Relaxed surfaces of Na3TaNb2O6 (P63/mmc)

Miller indices refer to the conventional cell with roughly a = 3.0 Å, c = 34.5 Å. A slab's termination, or an adsorbate's site, needn't be the most stable one. Unless it was free, the lattice is the bulk crystal's, which may come from another functional.

A (0001) slab (12 Na, 8 Nb, 24 O and 4 Ta atoms), relaxed in r2SCAN with the first 34 atoms held:
48
Lattice="2.9515 0 0 0 5.1122 0 0 0 49.472" pbc="T T F"
Na 0 0 13.208
Na 1.476 2.556 13.208
O 0 1.704 14.782
O 1.476 4.26 14.782
Nb 1.476 0.852 16.087
Nb 0 3.408 16.087
O 0 1.704 17.391
O 1.476 4.26 17.391
Na 0 0 18.966
Na 1.476 2.556 18.966
O 1.476 0.852 20.54
O 0 3.408 20.54
Ta 0 1.704 21.851
Ta 1.476 4.26 21.851
O 1.476 0.852 23.162
O 0 3.408 23.162
Na 0 0 24.736
Na 1.476 2.556 24.736
O 0 1.704 26.31
O 1.476 4.26 26.31
Nb 1.476 0.852 27.615
Nb 0 3.408 27.615
O 0 1.704 28.92
O 1.476 4.26 28.92
Na 0 0 30.494
Na 1.476 2.556 30.494
O 1.476 0.852 32.068
O 0 3.408 32.068
Nb 0 1.704 33.373
Nb 1.476 4.26 33.373
O 1.476 0.852 34.677
O 0 3.408 34.677
Na 0 0 36.252
Na 1.476 2.556 36.252
Na 0 5.095 7.606
O 1.476 0.832 9.054
O 0 3.426 9.097
Nb 0 1.711 10.321
Nb 1.476 4.251 10.353
O 1.476 0.859 11.634
O 0 3.401 11.65
O 0 1.698 37.832
O 1.476 4.266 37.816
Ta 1.476 0.845 39.148
Ta 0 3.417 39.117
O 0 1.724 40.414
O 1.476 4.243 40.373
Na 1.476 2.574 41.889

A (0001) slab (12 Na, 8 Nb, 24 O and 4 Ta atoms), relaxed in r2SCAN:
48
Lattice="2.9515 0 0 0 5.1122 0 0 0 49.472" pbc="T T F"
Na 0 0.016 7.599
O 1.476 4.279 9.048
O 0 1.685 9.091
Nb 1.476 0.859 10.347
Nb 0 3.399 10.315
O 0 1.71 11.647
O 1.476 4.252 11.63
Na 1.476 2.559 13.198
Na 0 5.107 13.193
O 1.476 0.85 14.788
O 0 3.408 14.789
Ta 0 1.703 16.092
Ta 1.476 4.259 16.093
O 1.476 0.851 17.403
O 0 3.407 17.403
Na 1.476 2.555 18.976
Na 0 5.111 18.976
O 0 1.704 20.552
O 1.476 4.26 20.552
Nb 1.476 0.852 21.856
Nb 0 3.408 21.856
O 0 1.704 23.161
O 1.476 4.26 23.161
Na 0 0 24.736
Na 1.476 2.556 24.736
O 1.476 0.852 26.311
O 0 3.409 26.311
Nb 0 1.704 27.616
Nb 1.476 4.261 27.616
O 1.476 0.852 28.92
O 0 3.409 28.92
Na 0 0.001 30.496
Na 1.476 2.557 30.496
O 0 1.705 32.069
O 1.476 4.261 32.069
Ta 1.476 0.853 33.379
Ta 0 3.409 33.379
O 0 1.706 34.684
O 1.476 4.261 34.683
Na 1.476 2.561 36.279
Na 0 5.11 36.274
O 1.476 0.847 37.825
O 0 3.417 37.842
Nb 0 1.697 39.125
Nb 1.476 4.269 39.157
O 1.476 0.871 40.381
O 0 3.389 40.424
Na 1.476 2.54 41.873

A (0001) slab (6 Na, 4 Nb, 12 O and 2 Ta atoms), relaxed in r2SCAN with the first 16 atoms held:
24
Lattice="2.9515 0 0 -1.4758 2.5561 0 0 0 47.8977" pbc="T T F"
O 1.476 0.852 13.22
Nb 0 1.704 14.525
O 1.476 0.852 15.829
Na 0 0 17.404
O 0 1.704 18.978
Nb 1.476 0.852 20.283
O 0 1.704 21.587
Na 0 0 23.162
O 1.476 0.852 24.736
Ta 0 1.704 26.047
O 1.476 0.852 27.357
Na 0 0 28.932
O 0 1.704 30.506
Nb 1.476 0.852 31.811
O 0 1.704 33.115
Na 0 0 34.69
O 0 1.704 7.604
Ta 1.476 0.852 8.742
O 0 1.704 10.066
Na 0 0 11.637
O 1.476 0.852 36.269
Nb 0 1.704 37.574
O 1.476 0.852 38.884
Na 0 0 40.472

A (0001) slab (18 Na, 12 Nb, 36 O and 6 Ta atoms), relaxed in r2SCAN with the first 51 atoms held:
72
Lattice="5.1122 0 0 2.5561 4.4273 0 0 0 49.472" pbc="T T F"
Na 0 0 13.208
Na 2.556 1.476 13.208
Na 5.112 2.952 13.208
O 1.704 0 14.782
O 4.26 1.476 14.782
O 1.704 2.952 14.782
Nb 3.408 0 16.087
Nb 0.852 1.476 16.087
Nb 3.408 2.952 16.087
O 1.704 0 17.391
O 4.26 1.476 17.391
O 1.704 2.952 17.391
Na 0 0 18.966
Na 2.556 1.476 18.966
Na 5.112 2.952 18.966
O 3.408 0 20.54
O 0.852 1.476 20.54
O 3.408 2.952 20.54
Ta 1.704 0 21.851
Ta 4.26 1.476 21.851
Ta 1.704 2.952 21.851
O 3.408 0 23.162
O 0.852 1.476 23.162
O 3.408 2.952 23.162
Na 0 0 24.736
Na 2.556 1.476 24.736
Na 5.112 2.952 24.736
O 1.704 0 26.31
O 4.26 1.476 26.31
O 1.704 2.952 26.31
Nb 3.408 0 27.615
Nb 0.852 1.476 27.615
Nb 3.408 2.952 27.615
O 1.704 0 28.92
O 4.26 1.476 28.92
O 1.704 2.952 28.92
Na 0 0 30.494
Na 2.556 1.476 30.494
Na 5.112 2.952 30.494
O 3.408 0 32.068
O 0.852 1.476 32.068
O 3.408 2.952 32.068
Nb 1.704 0 33.373
Nb 4.26 1.476 33.373
Nb 1.704 2.952 33.373
O 3.408 0 34.677
O 0.852 1.476 34.677
O 3.408 2.952 34.677
Na 0 0 36.252
Na 2.556 1.476 36.252
Na 5.112 2.952 36.252
Na 0 0 7.553
Na 2.556 1.476 7.553
O 3.417 0.014 9.051
O 0.86 1.461 9.051
O 3.391 2.952 9.051
Nb 4.264 1.483 10.335
Nb 6.808 2.952 10.335
Nb 4.264 4.42 10.335
O 3.409 0.002 11.639
O 0.853 1.474 11.639
O 3.406 2.952 11.639
O 4.264 1.483 37.822
O 6.808 2.952 37.822
O 4.264 4.421 37.822
Ta 3.419 0.02 39.129
Ta 0.863 1.456 39.129
Ta 3.386 2.952 39.129
O 4.268 1.49 40.366
O 6.8 2.952 40.366
O 4.268 4.413 40.366
Na 5.112 2.952 41.831

A (10-10) slab (24 Na, 16 Nb, 48 O and 8 Ta atoms), relaxed in r2SCAN:
96
Lattice="2.9515 0 0 0 34.572 0 0 0 25.9765" pbc="T T F"
Nb 1.476 2.888 7.601
Nb 1.476 14.398 7.601
Ta 1.476 25.929 7.601
O 0 1.569 8.322
O 0 4.205 8.326
O 0 13.081 8.326
O 0 15.717 8.322
O 0 24.615 8.316
O 0 27.243 8.316
Na 1.476 5.874 9.036
Na 1.476 11.412 9.036
Na 1.476 17.389 9.029
Na 1.476 22.913 9.016
Na 1.476 28.945 9.016
Na 1.476 34.469 9.029
O 0 18.871 10.047
O 0 21.455 10.041
O 0 30.403 10.041
O 0 32.987 10.047
Nb 0 2.884 10.053
O 0 7.357 10.066
O 0 9.929 10.066
Nb 0 14.402 10.053
Ta 0 25.929 10.061
Ta 1.476 8.643 10.835
Nb 1.476 20.161 10.802
Nb 1.476 31.696 10.802
O 1.476 1.59 10.886
O 1.476 4.176 10.889
O 1.476 13.11 10.889
O 1.476 15.696 10.886
O 1.476 24.632 10.878
O 1.476 27.226 10.878
Na 0 0 11.688
Na 0 5.755 11.693
Na 0 11.531 11.693
Na 0 17.286 11.688
Na 0 23.032 11.682
Na 0 28.826 11.682
O 1.476 7.356 12.545
O 1.476 9.93 12.545
O 1.476 18.884 12.526
O 1.476 21.448 12.522
O 1.476 30.41 12.522
O 1.476 32.974 12.526
Nb 1.476 2.88 12.603
Nb 1.476 14.406 12.603
Ta 1.476 25.929 12.592
Ta 0 8.643 13.384
Nb 0 20.166 13.373
O 0 24.642 13.432
O 0 27.216 13.432
Nb 0 31.692 13.373
O 0 1.598 13.451
O 0 4.162 13.454
O 0 13.124 13.454
O 0 15.688 13.451
Na 1.476 0 14.289
Na 1.476 5.746 14.294
Na 1.476 11.54 14.294
Na 1.476 17.286 14.289
Na 1.476 23.041 14.283
Na 1.476 28.817 14.283
O 0 7.346 15.098
O 0 9.94 15.098
O 0 18.876 15.091
O 0 21.462 15.087
Ta 0 25.929 15.141
O 0 30.396 15.087
O 0 32.982 15.091
Nb 0 2.875 15.174
Nb 0 14.411 15.174
O 1.476 1.585 15.929
O 1.476 4.169 15.935
Ta 1.476 8.643 15.915
O 1.476 13.117 15.935
O 1.476 15.701 15.929
Nb 1.476 20.17 15.923
O 1.476 24.643 15.91
O 1.476 27.215 15.91
Nb 1.476 31.688 15.923
Na 0 0.103 16.947
Na 0 17.183 16.947
Na 0 23.16 16.941
Na 0 28.698 16.941
Na 0 5.627 16.96
Na 0 11.659 16.96
O 1.476 7.329 17.66
O 1.476 9.957 17.66
O 1.476 18.855 17.655
O 1.476 21.491 17.65
O 1.476 30.367 17.65
O 1.476 33.003 17.655
Ta 0 8.643 18.376
Nb 0 20.174 18.376
Nb 0 31.684 18.376
